Relaxed structures: GaN/AlN on Al0.125Ga0.875N(0001)

Each layer is strained to the substrate's lattice, and an alloy is one quasirandom cell.

A superlattice of the two layers (Al6Ga6N12), relaxed in r2SCAN:
24
Lattice="3.172 0 0 -1.586 2.747 0 0 0 30.2755" pbc="T T T"
N 1.586 0.916 0.652
Ga 0 1.831 1.292
N 0 1.831 3.253
Ga 1.586 0.916 3.881
N 1.586 0.916 5.843
Ga 0 1.831 6.473
N 0 1.831 8.435
Ga 1.586 0.916 9.064
N 1.586 0.916 11.026
Ga 0 1.831 11.655
N 0 1.831 13.616
Ga 1.586 0.916 14.247
N 1.586 0.916 16.213
Al 0 1.831 16.766
N 0 1.831 18.657
Al 1.586 0.916 19.22
N 1.586 0.916 21.11
Al 0 1.831 21.674
N 0 1.831 23.564
Al 1.586 0.916 24.129
N 1.586 0.916 26.019
Al 0 1.831 26.584
N 0 1.831 28.474
Al 1.586 0.916 29.037
